Relaxed structures from a DFT study of an N vacancy in a stack of amorphous HfO2 between TiN(001) electrodes with 5.2 more O per nm²

They can include metastable forms and reference structures, such as a clean host or a free molecule. Learned potentials proposed many of the starting structures, and made any amorphous part.

A periodic cell (Hf53N64O118Ti65), relaxed in r2SCAN:
300
Lattice="10.79 0 0 0 10.79 0 0.7237 -0.3621 28.615" pbc="T T T"
Ti 10.069 3.129 0.047
N 2.085 10.211 0.018
Ti 4.304 10.67 0.03
N 3.881 1.912 0.123
N 9.673 5.21 0.085
N 2.994 6.071 0.111
N 7.198 6.878 0.118
Ti 2.492 8.156 0.055
N 8.85 9.372 0.113
N 6.328 0.252 0.192
N 10.459 1.088 0.223
N 7.982 2.723 0.224
N 1.352 3.543 0.197
N 5.535 4.397 0.174
N 0.507 7.713 0.159
N 4.748 8.568 0.163
Ti 6.375 0.267 2.153
N 8.405 0.653 2.217
Ti 10.442 1.052 2.239
N 1.772 1.486 2.186
Ti 3.91 1.895 2.229
N 5.934 2.308 2.211
Ti 7.96 2.694 2.238
N 10.069 3.148 2.199
Ti 1.379 3.569 2.249
N 3.443 3.981 2.173
Ti 5.519 4.368 2.222
N 7.596 4.809 2.197
Ti 9.678 5.229 2.246
N 0.939 5.641 2.183
Ti 2.986 6.068 2.221
N 5.106 6.48 2.187
Ti 7.221 6.905 2.227
N 9.24 7.302 2.188
Ti 0.471 7.725 2.216
N 2.593 8.147 2.162
Ti 4.723 8.584 2.206
N 6.777 8.971 2.184
Ti 8.844 9.397 2.216
N 0.099 9.797 2.247
Ti 2.137 10.205 2.199
N 4.258 10.624 2.169
Ti 1.771 1.484 4.321
N 3.85 1.899 4.337
Ti 10.041 3.124 4.32
N 1.354 3.566 4.346
Ti 3.464 3.949 4.307
N 5.512 4.396 4.332
Ti 7.579 4.8 4.334
N 9.66 5.234 4.331
Ti 0.945 5.643 4.319
N 3.02 6.049 4.313
Ti 5.096 6.47 4.335
N 7.174 6.88 4.315
N 0.53 7.722 4.335
Ti 2.627 8.16 4.315
N 4.683 8.551 4.319
Ti 6.756 8.903 4.337
N 8.828 9.388 4.337
N 2.177 10.214 4.317
Ti 4.189 10.623 4.285
Ti 8.486 0.664 4.379
N 10.493 1.078 4.356
Ti 5.921 2.385 4.356
N 7.99 2.729 4.352
Ti 9.23 7.339 4.36
Ti 10.892 9.808 4.374
Ti 1.373 3.577 6.438
Ti 5.502 4.332 6.43
Ti 9.695 5.192 6.435
Ti 2.975 6.034 6.407
N 5.096 6.466 6.44
Ti 7.201 6.912 6.413
Ti 0.516 7.706 6.444
Ti 4.693 8.612 6.413
Ti 2.233 10.232 6.445
N 4.275 10.633 6.445
N 8.403 0.666 6.512
Ti 10.491 1.121 6.463
N 1.779 1.499 6.485
Ti 3.856 1.887 6.464
N 5.925 2.3 6.5
Ti 7.998 2.696 6.461
N 10.079 3.15 6.473
N 3.439 3.97 6.464
N 7.586 4.807 6.471
N 0.941 5.641 6.477
N 9.245 7.318 6.493
N 2.605 8.14 6.463
N 6.739 8.975 6.501
Ti 8.768 9.424 6.454
N 10.908 9.806 6.503
Ti 6.31 0.25 6.588
N 3.001 6.024 8.448
N 10.524 1.102 8.533
N 3.826 1.916 8.509
N 7.991 2.746 8.519
N 5.548 4.357 8.518
N 9.643 5.239 8.479
Ti 5.104 6.411 8.518
N 7.179 6.881 8.464
N 0.543 7.754 8.543
N 4.649 8.543 8.521
N 2.215 10.232 8.505
N 6.323 0.237 8.59
N 1.381 3.575 8.555
Ti 2.659 8.136 8.62
N 8.797 9.387 8.562
Ti 7.633 4.831 8.686
Ti 0.96 5.627 8.732
Ti 9.204 7.361 8.655
Ti 10.942 9.839 8.661
Ti 8.442 0.661 8.835
Ti 1.76 1.527 8.841
Ti 5.939 2.338 8.816
Ti 6.662 8.895 8.782
Ti 10.064 3.16 8.89
Ti 3.418 3.971 8.866
Ti 4.215 -0.084 9.027
O 5.05 6.139 10.354
O 0.683 5.796 10.499
O 2.664 7.976 10.496
O 0.278 9.802 10.524
O 8.636 0.837 10.568
O 5.702 2.434 10.608
O 9.97 3.421 10.595
O 3.686 3.847 10.647
O 7.64 4.915 10.579
O 9.335 7.372 10.566
O 6.39 8.526 10.609
O 4.146 0.222 10.725
O 1.847 1.485 10.714
Hf 5.779 4.422 11.326
Hf 0.658 7.85 11.288
Hf 9.631 5.245 11.6
Hf 4.394 7.603 11.598
Hf 7.949 8.44 11.932
Hf 3.741 2.029 11.96
Hf 0.982 0.205 12.091
O 7.363 10.394 12.4
Hf 8.431 1.351 12.491
O 7.284 2.932 12.566
O 1.609 9.129 12.65
O 5.498 6.104 12.726
O 10.904 6.567 12.711
O 9.75 8.922 12.688
O 8.309 6.492 12.824
O 2.993 6.812 12.857
O 10.435 1.384 12.988
O 2.39 3.46 13.03
O 4.84 3.65 13.024
O 4.539 9.013 12.982
O 2.541 0.852 13.171
O 9.996 4.168 13.181
O 4.972 1.154 13.581
O 7 8.297 13.747
Hf 3.372 5.146 13.914
Hf 6.101 10.133 14.026
Hf 0.678 3.291 14.124
Hf 9.757 7.467 14.144
Hf 2.831 8.617 14.251
Hf 6.278 2.796 14.419
Hf 6.648 6.317 14.429
O 7.514 1.089 14.467
O 7.391 4.478 14.715
O 1.611 4.947 14.975
O 0.809 7.813 14.972
Hf 3.323 0.948 15.196
O 4.912 5.234 15.236
O 4.388 9.861 15.254
O 1.884 10.126 15.259
O 3.208 7.024 15.495
O 9.26 8.898 15.511
O 1.713 2.113 15.585
O 8.558 6.481 15.555
O 10.164 3.32 15.818
O 10.099 0.667 15.864
O 4.768 2.4 15.871
O 6.839 9.942 16.009
O 6.191 7.329 16.194
Hf 11.007 9.57 16.293
O 7.383 2.715 16.439
Hf 8.709 4.526 16.367
Hf 8.206 0.73 16.532
Hf 1.376 6.486 16.535
Hf 11.16 2.01 17.147
Hf 4.569 6.395 17.082
Hf 7.897 8.221 17.054
O 3.549 0.436 17.205
O 10.493 5.52 17.172
Hf 5.086 9.823 17.307
O 0.629 8.041 17.535
Hf 5.678 2.75 17.688
O 4.027 8.245 17.713
O 5.775 4.758 17.85
O 8.991 9.899 17.758
O 0.787 0.075 17.852
O 6.456 0.788 17.91
O 2.735 5.806 17.879
O 9.357 1.68 18.138
O 8.421 4.322 18.338
O 8.19 6.69 18.304
O 6.514 8.866 18.498
O 1.744 2.235 18.621
Hf 2.644 0.422 19.039
Hf 9.965 5.896 19.094
O 4.525 2.043 19.23
O 10.689 3.94 19.433
O 4.929 6.471 19.377
O 4.555 10.244 19.445
Hf 10.084 10.496 19.42
O 6.819 2.845 19.642
Hf 6.877 5.479 19.591
Hf 8.887 2.859 19.856
O 9.68 8.384 19.873
Hf 6.286 0.665 19.985
Hf 2.923 6.111 20.005
O 0.925 6.545 19.999
O 1.315 9.906 19.98
O 2.953 4.112 20.143
Hf 5.255 8.36 20.247
O 8.317 0.667 20.336
O 10.594 1.517 20.482
Hf 1.28 2.967 20.609
O 8.679 5.072 20.627
O 7.144 7.29 20.592
O 3.065 8.018 20.782
O 2.663 1.344 20.862
Hf 4.466 3.04 21.017
Hf 0.781 8.322 21.077
O 5.668 4.653 21.327
O 6.43 9.759 21.265
Hf 8.49 8.476 21.606
O 10.16 9.905 21.578
O 5.531 1.438 21.747
O 8.909 2.887 21.967
O 0.591 4.31 22.036
O 2.99 5.91 22.137
O 9.879 7.143 22.13
O 5.223 7.418 22.155
Hf 9.578 0.969 22.359
O 3.88 9.994 22.412
O 3.033 2.996 22.556
Hf 9.439 4.993 22.652
Hf 2.727 0.817 22.865
O 0.704 1.405 23
O 1.405 8.366 23.021
O 8.145 10.314 22.959
Hf 3.476 7.857 23.063
Hf 5.811 -0.158 23.151
Hf 5.87 5.614 23.157
O 7.733 5.982 23.194
Hf 2.013 4.73 23.46
O 4.233 1.154 24.211
O 6.416 3.77 24.248
O 10.892 5.74 24.184
O 6.826 1.124 24.407
O 9.295 3.886 24.412
O 3.941 4.51 24.403
O 6.567 9.197 24.445
O 9.443 1.183 24.531
O 1.863 -0.043 24.568
O 2.413 6.611 24.611
O 4.966 6.8 24.572
O 9.65 8.833 24.602
O 4.019 9.076 24.683
O 1.218 3.353 24.847
Hf 11.222 7.716 24.751
Hf 4.872 2.827 25.104
Hf 8.299 10.168 25.116
Hf 11.401 1.457 25.212
Hf 7.924 2.626 25.239
Hf 10.498 4.61 25.946
Hf 5.581 8.273 25.948
Hf 3.674 5.778 26.064
Hf 2.952 9.931 26.1
O 1.225 8.829 26.361
O 6.236 2.525 26.567
O 10.171 6.664 26.563
O 10.245 -0.196 26.733
O 8.082 0.986 26.744
O 2.264 1.054 26.742
O 8.485 4.208 26.733
O 7.503 8.809 26.722
O 10.637 2.672 26.8
O 4.031 3.78 26.764
O 1.691 5.245 26.752
O 5.684 6.249 26.797
O 3.586 7.799 26.814
O 4.939 10.143 26.783
Ti 11.367 9.542 28.049
Ti 9.148 0.388 28.206
Ti 6.726 1.917 28.235
Ti 10.004 6.881 28.363
Ti 8.286 4.435 28.52
Ti 2.441 1.153 28.579
Ti 4.186 3.57 28.604
Ti 1.676 5.24 28.585
Ti 5.875 6.115 28.592
Ti 7.529 8.6 28.553

A periodic cell (Hf53N64O118Ti65), relaxed in r2SCAN:
300
Lattice="10.79 0 0 0 10.79 0 0.7237 -0.3621 28.615" pbc="T T T"
Ti 3.476 3.952 0.01
N 2.102 10.22 0.026
Ti 4.308 10.67 0.042
N 3.893 1.917 0.133
Ti 10.075 3.138 0.066
N 9.675 5.216 0.087
N 3.001 6.08 0.11
N 7.205 6.892 0.117
Ti 2.519 8.151 0.074
N 8.856 9.379 0.1
N 6.329 0.273 0.198
N 10.466 1.09 0.231
N 7.987 2.72 0.233
N 1.357 3.549 0.204
N 5.544 4.404 0.185
N 0.513 7.719 0.169
N 4.754 8.571 0.164
Ti 6.394 0.218 2.138
N 6.792 8.987 2.103
Ti 10.467 1.041 2.241
N 1.789 1.49 2.188
Ti 3.926 1.913 2.239
N 5.946 2.311 2.238
Ti 7.958 2.677 2.237
N 10.073 3.151 2.201
Ti 1.393 3.561 2.249
N 3.458 3.987 2.176
Ti 5.535 4.398 2.235
N 7.604 4.814 2.2
N 0.945 5.653 2.187
Ti 3.001 6.064 2.233
N 5.119 6.492 2.194
N 9.243 7.314 2.196
Ti 0.454 7.756 2.208
N 2.601 8.155 2.169
Ti 4.803 8.589 2.239
N 0.111 9.802 2.246
Ti 2.172 10.223 2.193
N 4.287 10.626 2.199
N 8.406 0.648 2.255
Ti 9.671 5.238 2.256
Ti 7.213 6.947 2.273
Ti 8.808 9.391 2.261
Ti 1.767 1.498 4.332
N 3.862 1.909 4.335
N 8.015 2.711 4.348
Ti 10.06 3.149 4.309
N 1.369 3.578 4.344
Ti 3.48 3.977 4.301
N 5.528 4.41 4.333
Ti 7.598 4.759 4.332
N 9.665 5.24 4.327
Ti 0.947 5.657 4.319
N 3.038 6.061 4.31
Ti 5.143 6.548 4.329
N 7.2 6.826 4.307
N 0.512 7.718 4.325
Ti 2.573 8.147 4.303
N 4.632 8.553 4.305
N 8.893 9.415 4.332
N 2.216 10.224 4.312
Ti 4.199 10.587 4.317
Ti 8.529 0.642 4.397
N 10.504 1.083 4.358
Ti 5.942 2.365 4.388
Ti 9.199 7.375 4.356
Ti 0.189 9.814 4.372
Ti 3.855 1.935 6.438
Ti 8.033 2.723 6.45
Ti 1.378 3.583 6.432
Ti 5.529 4.373 6.421
Ti 9.696 5.203 6.412
Ti 2.994 6.033 6.382
N 5.111 6.48 6.417
Ti 7.194 6.961 6.358
Ti 0.512 7.719 6.428
N 2.611 8.143 6.445
Ti 4.759 8.585 6.36
Ti 8.766 9.402 6.406
Ti 2.245 10.238 6.425
N 8.428 0.67 6.506
Ti 10.5 1.125 6.454
N 1.794 1.508 6.498
N 5.943 2.327 6.495
N 10.095 3.163 6.467
N 3.454 3.988 6.476
N 7.602 4.82 6.469
N 0.95 5.655 6.475
N 9.252 7.327 6.471
N 6.755 8.986 6.53
N 10.919 9.812 6.489
N 4.289 10.639 6.469
Ti 6.352 0.233 6.591
N 3.845 1.934 8.48
N 8.023 2.764 8.498
N 9.658 5.249 8.482
N 3.019 6.031 8.453
Ti 5.125 6.448 8.489
N 7.196 6.9 8.468
N 4.661 8.536 8.463
N 8.822 9.395 8.519
N 2.21 10.223 8.502
N 6.341 0.252 8.643
N 10.528 1.118 8.574
Ti 5.951 2.379 8.61
N 1.401 3.586 8.555
N 5.562 4.388 8.561
Ti 9.211 7.37 8.593
N 0.551 7.755 8.552
Ti 2.669 8.123 8.556
Ti 6.724 8.884 8.619
Ti 10.959 9.838 8.617
Ti 4.19 10.645 8.623
Ti 8.508 0.681 8.679
Ti 7.651 4.853 8.653
Ti 0.967 5.632 8.702
Ti 1.789 1.529 8.772
Ti 3.439 3.981 8.803
Ti 10.077 3.172 8.888
O 5.149 6.264 10.374
O 0.685 5.793 10.498
O 2.646 7.988 10.472
O 11.032 9.813 10.525
O 4.391 0.115 10.647
Ti 6.231 0.247 10.629
O 8.315 0.778 10.572
O 9.992 3.413 10.599
O 3.766 3.859 10.633
O 7.635 4.88 10.585
O 9.305 7.389 10.556
O 6.409 8.875 10.551
O 2.007 1.452 10.697
O 5.773 2.26 10.655
Hf 5.741 4.449 11.24
Hf 0.663 7.851 11.179
Hf 9.627 5.256 11.558
Hf 4.262 7.568 11.636
Hf 7.898 8.345 11.868
Hf 1.067 0.207 12.031
Hf 3.765 2.044 11.95
O 7.054 10.453 12.323
Hf 8.535 1.181 12.566
O 1.522 9.107 12.638
O 7.485 2.764 12.652
O 10.8 6.707 12.657
O 5.378 6.043 12.755
O 8.239 6.482 12.783
O 9.459 9.108 12.761
O 10.538 1.398 12.939
O 2.894 6.771 12.854
O 2.468 3.4 13.043
O 4.95 3.597 12.983
O 4.459 8.981 12.996
O 2.619 0.783 13.155
O 10.073 4.256 13.171
O 5.011 1.117 13.585
O 6.93 8.272 13.715
Hf 3.426 5.109 13.876
Hf 0.696 3.311 14.117
Hf 9.673 7.536 14.132
Hf 6.027 10.056 14.111
Hf 2.745 8.62 14.263
Hf 6.357 2.684 14.393
Hf 6.6 6.288 14.436
O 7.561 0.904 14.474
O 7.34 4.455 14.706
O 1.652 4.942 14.942
O 0.737 7.818 14.963
Hf 3.317 0.954 15.206
O 4.865 5.251 15.264
O 4.34 9.843 15.279
O 1.844 10.13 15.274
O 8.541 6.463 15.511
O 3.173 7.074 15.515
O 9.201 8.916 15.547
O 1.715 2.112 15.579
O 10.17 3.303 15.778
O 10.097 0.655 15.864
O 4.796 2.371 15.854
O 6.786 9.894 16.065
O 6.18 7.296 16.203
Hf 8.708 4.505 16.337
Hf 10.978 9.556 16.317
O 7.403 2.654 16.383
Hf 1.356 6.473 16.511
Hf 8.208 0.669 16.555
Hf 11.152 1.996 17.145
O 10.477 5.494 17.145
Hf 4.538 6.39 17.103
Hf 7.862 8.202 17.095
O 3.527 0.439 17.212
Hf 5.054 9.821 17.349
O 0.606 8.012 17.534
Hf 5.691 2.741 17.679
O 4.009 8.238 17.746
O 5.767 4.748 17.844
O 8.98 9.882 17.784
O 0.772 0.06 17.86
O 6.457 0.78 17.924
O 2.701 5.802 17.871
O 9.354 1.667 18.135
O 8.417 4.292 18.3
O 8.179 6.665 18.311
O 6.493 8.847 18.522
O 1.723 2.221 18.627
Hf 2.619 0.414 19.05
Hf 9.962 5.866 19.082
O 4.524 2.056 19.216
O 10.685 3.931 19.431
O 4.906 6.455 19.381
Hf 10.073 10.492 19.446
O 4.54 10.248 19.456
O 6.82 2.853 19.635
Hf 6.859 5.459 19.598
Hf 8.884 2.853 19.856
O 9.65 8.397 19.884
Hf 6.277 0.666 20
Hf 2.896 6.108 20.014
O 0.899 6.544 20.001
O 1.296 9.898 19.993
O 2.932 4.109 20.129
O 8.305 0.67 20.341
Hf 5.231 8.347 20.27
O 10.584 1.515 20.491
Hf 1.275 2.96 20.635
O 8.669 5.057 20.608
O 7.122 7.274 20.598
O 3.048 8.014 20.786
O 2.661 1.338 20.862
Hf 4.443 3.039 21.012
Hf 0.755 8.313 21.098
O 5.651 4.644 21.332
O 6.415 9.755 21.268
Hf 8.466 8.469 21.613
O 10.145 9.903 21.596
O 5.518 1.445 21.745
O 8.898 2.889 21.967
O 0.573 4.313 22.039
O 2.967 5.906 22.136
O 9.861 7.137 22.124
O 5.202 7.408 22.16
Hf 9.567 0.972 22.372
O 3.866 9.992 22.416
O 2.988 3.002 22.532
Hf 9.427 4.992 22.659
Hf 2.711 0.812 22.874
O 0.695 1.401 23.002
O 1.391 8.358 23.033
O 8.125 10.325 22.96
Hf 3.459 7.855 23.079
Hf 5.795 -0.151 23.163
Hf 5.855 5.603 23.168
O 7.717 5.982 23.184
Hf 1.996 4.731 23.473
O 4.221 1.172 24.2
O 10.883 5.742 24.189
O 6.41 3.777 24.265
O 6.807 1.132 24.419
O 9.285 3.892 24.418
O 3.929 4.498 24.402
O 6.554 9.193 24.431
O 9.434 1.188 24.531
O 1.859 -0.043 24.581
O 2.406 6.61 24.619
O 4.954 6.797 24.574
O 9.646 8.838 24.6
O 4.012 9.081 24.688
O 1.205 3.35 24.85
Hf 11.211 7.714 24.784
Hf 4.872 2.826 25.125
Hf 8.286 10.169 25.112
Hf 11.392 1.45 25.233
Hf 7.922 2.63 25.254
Hf 10.495 4.61 25.96
Hf 5.575 8.275 25.952
Hf 3.674 5.778 26.075
Hf 2.951 9.93 26.119
O 1.224 8.828 26.379
O 6.24 2.527 26.584
O 10.175 6.669 26.567
O 10.273 -0.172 26.729
O 8.09 0.984 26.737
O 2.277 1.061 26.748
O 8.487 4.207 26.744
O 7.5 8.833 26.7
O 10.64 2.675 26.812
O 4.038 3.787 26.773
O 1.692 5.247 26.76
O 5.687 6.254 26.797
O 3.587 7.802 26.82
O 4.94 10.145 26.788
Ti 11.373 9.54 28.073
Ti 9.16 0.392 28.192
Ti 6.726 1.924 28.252
Ti 10.005 6.889 28.375
Ti 8.289 4.449 28.536
Ti 7.545 8.584 28.533
Ti 2.455 1.16 28.586
Ti 1.677 5.25 28.598
Ti 5.884 6.136 28.599

A periodic cell (Hf53N65O118Ti65), relaxed in r2SCAN:
301
Lattice="10.79 0 0 0 10.79 0 0.7237 -0.3621 28.615" pbc="T T T"
Ti 3.456 3.947 0.002
N 2.106 10.216 0.024
Ti 4.339 10.695 0.014
N 3.9 1.913 0.139
Ti 10.09 3.135 0.063
N 9.678 5.218 0.084
N 3.003 6.078 0.104
N 7.206 6.888 0.119
Ti 2.47 8.16 0.055
N 4.776 8.581 0.144
N 8.856 9.379 0.116
N 6.343 0.263 0.212
N 10.472 1.095 0.234
N 7.986 2.727 0.232
N 1.365 3.549 0.198
N 5.544 4.412 0.188
N 0.521 7.717 0.164
Ti 4.713 8.571 2.137
Ti 6.391 0.271 2.24
N 8.421 0.663 2.227
N 1.787 1.492 2.191
Ti 3.907 1.919 2.238
N 5.941 2.32 2.237
Ti 7.966 2.726 2.243
N 10.078 3.158 2.202
N 3.452 3.989 2.179
Ti 5.536 4.384 2.23
N 7.606 4.819 2.193
Ti 9.667 5.256 2.248
N 0.952 5.647 2.19
Ti 3.025 6.069 2.223
N 5.113 6.492 2.185
Ti 7.205 6.9 2.238
N 9.25 7.309 2.185
Ti 0.489 7.754 2.222
N 2.613 8.153 2.162
N 6.778 8.977 2.196
Ti 8.872 9.389 2.219
N 0.115 9.802 2.243
Ti 2.145 10.221 2.22
N 4.269 10.626 2.191
Ti 10.459 1.037 2.253
Ti 1.391 3.552 2.261
N 4.691 8.558 4.246
N 10.506 1.086 4.347
Ti 1.787 1.504 4.331
N 3.864 1.908 4.335
N 8.01 2.737 4.347
Ti 10.085 3.163 4.308
N 1.377 3.581 4.346
Ti 3.456 4.004 4.305
N 5.521 4.409 4.329
Ti 7.598 4.815 4.334
N 9.667 5.242 4.325
Ti 0.945 5.654 4.319
N 3.034 6.073 4.313
N 7.175 6.899 4.307
Ti 9.243 7.322 4.347
N 0.545 7.73 4.325
N 8.835 9.39 4.323
N 2.207 10.218 4.312
N 6.35 0.247 4.354
Ti 8.434 0.666 4.389
Ti 5.935 2.307 4.395
Ti 5.096 6.537 4.364
Ti 2.671 8.155 4.355
Ti 6.711 8.965 4.398
Ti 0.141 9.806 4.377
Ti 4.289 10.578 4.386
Ti 10.529 1.131 6.429
Ti 8.039 2.746 6.449
Ti 1.374 3.594 6.427
Ti 5.531 4.344 6.421
Ti 9.676 5.216 6.423
Ti 3.056 6.082 6.397
N 5.121 6.393 6.429
Ti 7.14 6.921 6.383
Ti 0.512 7.714 6.432
N 2.538 8.124 6.445
N 6.828 8.986 6.444
Ti 8.886 9.42 6.433
Ti 2.26 10.19 6.404
N 4.257 -0.083 6.49
Ti 6.309 0.226 6.465
N 8.438 0.678 6.516
N 1.792 1.518 6.5
Ti 3.822 1.979 6.452
N 5.944 2.308 6.508
N 10.1 3.171 6.463
N 3.446 4.013 6.472
N 7.596 4.819 6.474
N 0.95 5.661 6.472
N 9.239 7.319 6.474
N 10.947 9.818 6.487
N 3.845 1.947 8.479
N 8.015 2.762 8.493
N 9.646 5.255 8.475
N 3.02 6.038 8.455
Ti 5.106 6.525 8.469
N 7.18 6.909 8.453
N 0.527 7.754 8.546
Ti 2.728 8.133 8.518
Ti 6.641 8.899 8.479
N 8.854 9.406 8.486
N 2.228 10.218 8.489
N 6.343 0.247 8.612
N 10.53 1.118 8.562
Ti 5.932 2.368 8.628
N 1.405 3.595 8.558
N 5.561 4.371 8.559
Ti 9.189 7.386 8.595
N 4.652 8.539 8.564
Ti 10.977 9.839 8.613
Ti 4.196 10.577 8.554
Ti 8.537 0.689 8.676
Ti 7.642 4.845 8.651
Ti 0.964 5.647 8.699
Ti 1.809 1.542 8.77
Ti 3.429 4.001 8.813
Ti 10.091 3.175 8.882
O 5.17 6.269 10.376
O 0.665 5.786 10.491
O 9.286 7.39 10.543
O 2.595 7.962 10.466
O 6.537 8.954 10.457
O 11.031 9.822 10.516
O 4.429 0.091 10.64
Ti 6.237 0.167 10.606
O 8.303 0.759 10.553
O 5.774 2.264 10.623
O 9.99 3.405 10.595
O 3.757 3.865 10.64
O 7.634 4.872 10.579
O 2.021 1.441 10.693
Hf 5.738 4.446 11.226
Hf 0.64 7.85 11.162
Hf 9.619 5.245 11.555
Hf 4.196 7.528 11.616
Hf 3.771 2.029 11.945
Hf 7.888 8.341 11.858
Hf 1.068 0.198 12.027
O 7.04 10.444 12.325
Hf 8.529 1.162 12.556
O 7.484 2.745 12.642
O 10.782 6.701 12.647
O 1.506 9.097 12.634
O 9.45 9.097 12.746
O 5.344 6.014 12.762
O 8.223 6.467 12.775
O 10.532 1.384 12.93
O 2.86 6.737 12.856
O 2.469 3.371 13.045
O 4.951 3.572 12.975
O 4.449 8.944 12.971
O 2.627 0.76 13.146
O 10.07 4.248 13.169
O 5.008 1.099 13.586
O 6.92 8.258 13.707
Hf 3.435 5.079 13.866
Hf 0.693 3.303 14.115
Hf 9.662 7.523 14.123
Hf 6.016 10.037 14.106
Hf 2.733 8.604 14.255
Hf 6.358 2.666 14.386
Hf 6.586 6.275 14.426
O 7.562 0.89 14.467
O 7.329 4.442 14.7
O 1.655 4.926 14.939
O 0.727 7.804 14.958
Hf 3.313 0.94 15.199
O 4.854 5.236 15.27
O 4.33 9.823 15.267
O 1.837 10.116 15.27
O 8.532 6.452 15.504
O 3.167 7.071 15.517
O 9.194 8.907 15.538
O 1.71 2.095 15.572
O 10.165 3.287 15.772
O 10.093 0.641 15.861
O 4.795 2.357 15.85
O 6.777 9.886 16.059
O 6.173 7.286 16.196
Hf 8.703 4.493 16.328
Hf 10.971 9.541 16.315
O 7.402 2.641 16.378
Hf 8.205 0.657 16.55
Hf 1.353 6.458 16.5
Hf 11.148 1.983 17.138
O 10.474 5.478 17.134
Hf 4.532 6.382 17.102
Hf 7.856 8.192 17.086
O 3.523 0.426 17.206
Hf 5.05 9.811 17.346
O 0.589 7.99 17.53
Hf 5.69 2.734 17.674
O 4.005 8.231 17.75
O 5.764 4.741 17.844
O 8.977 9.871 17.779
O 0.769 0.048 17.856
O 6.455 0.771 17.923
O 2.695 5.795 17.87
O 9.352 1.657 18.132
O 8.412 4.285 18.294
O 8.18 6.661 18.307
O 6.49 8.838 18.516
O 1.72 2.213 18.619
Hf 2.617 0.407 19.046
Hf 9.965 5.863 19.069
O 4.523 2.051 19.21
O 10.684 3.927 19.425
O 4.904 6.449 19.38
Hf 10.069 10.487 19.443
O 4.54 10.243 19.454
O 6.817 2.846 19.635
Hf 6.86 5.457 19.595
Hf 8.883 2.849 19.851
O 9.647 8.395 19.886
Hf 6.275 0.662 19.999
Hf 2.893 6.107 20.012
O 0.896 6.54 20.002
O 1.293 9.894 19.992
O 2.933 4.106 20.127
O 8.304 0.666 20.34
Hf 5.231 8.342 20.266
O 10.583 1.512 20.487
Hf 1.273 2.957 20.626
O 8.674 5.057 20.602
O 7.122 7.271 20.594
O 3.049 8.012 20.785
O 2.658 1.335 20.857
Hf 4.447 3.038 21.006
Hf 0.753 8.31 21.099
O 5.656 4.643 21.33
O 6.415 9.751 21.269
Hf 8.465 8.466 21.614
O 10.143 9.902 21.597
O 5.514 1.441 21.745
O 8.901 2.888 21.962
O 0.579 4.309 22.034
O 2.972 5.905 22.133
O 9.864 7.139 22.128
O 5.205 7.409 22.16
Hf 9.568 0.971 22.37
O 3.867 9.991 22.415
O 3 2.999 22.532
Hf 9.432 4.99 22.654
Hf 2.716 0.814 22.87
O 0.697 1.401 22.998
O 1.394 8.358 23.032
O 8.124 10.326 22.964
Hf 3.463 7.856 23.077
Hf 5.798 -0.155 23.168
Hf 5.86 5.603 23.166
O 7.722 5.983 23.18
Hf 2.002 4.729 23.468
O 4.223 1.167 24.203
O 10.889 5.739 24.184
O 6.419 3.781 24.261
O 6.805 1.14 24.417
O 9.293 3.889 24.412
O 3.936 4.499 24.399
O 6.563 9.198 24.448
O 9.437 1.187 24.532
O 1.862 -0.042 24.574
O 2.412 6.609 24.616
O 4.96 6.799 24.573
O 9.649 8.84 24.604
O 4.024 9.084 24.686
O 1.212 3.347 24.845
Hf 11.213 7.713 24.78
Hf 4.882 2.824 25.118
Hf 8.296 10.174 25.119
Hf 11.397 1.453 25.23
Hf 7.928 2.632 25.254
Hf 10.502 4.61 25.956
Hf 5.58 8.267 25.956
Hf 3.672 5.772 26.072
Hf 2.951 9.933 26.111
O 1.228 8.833 26.368
O 6.246 2.535 26.582
O 10.18 6.669 26.565
O 10.26 -0.178 26.737
O 8.086 0.984 26.742
O 2.27 1.053 26.748
O 8.495 4.209 26.736
O 7.511 8.819 26.716
O 10.645 2.674 26.808
O 4.037 3.779 26.766
O 1.694 5.242 26.755
O 5.691 6.247 26.789
O 3.594 7.803 26.814
O 4.948 10.156 26.784
Ti 11.358 9.571 28.054
Ti 9.14 0.405 28.223
Ti 6.734 1.916 28.249
Ti 10.012 6.881 28.376
Ti 8.304 4.437 28.53
Ti 7.546 8.62 28.54
Ti 2.454 1.158 28.591
Ti 1.682 5.236 28.598
Ti 5.899 6.105 28.584
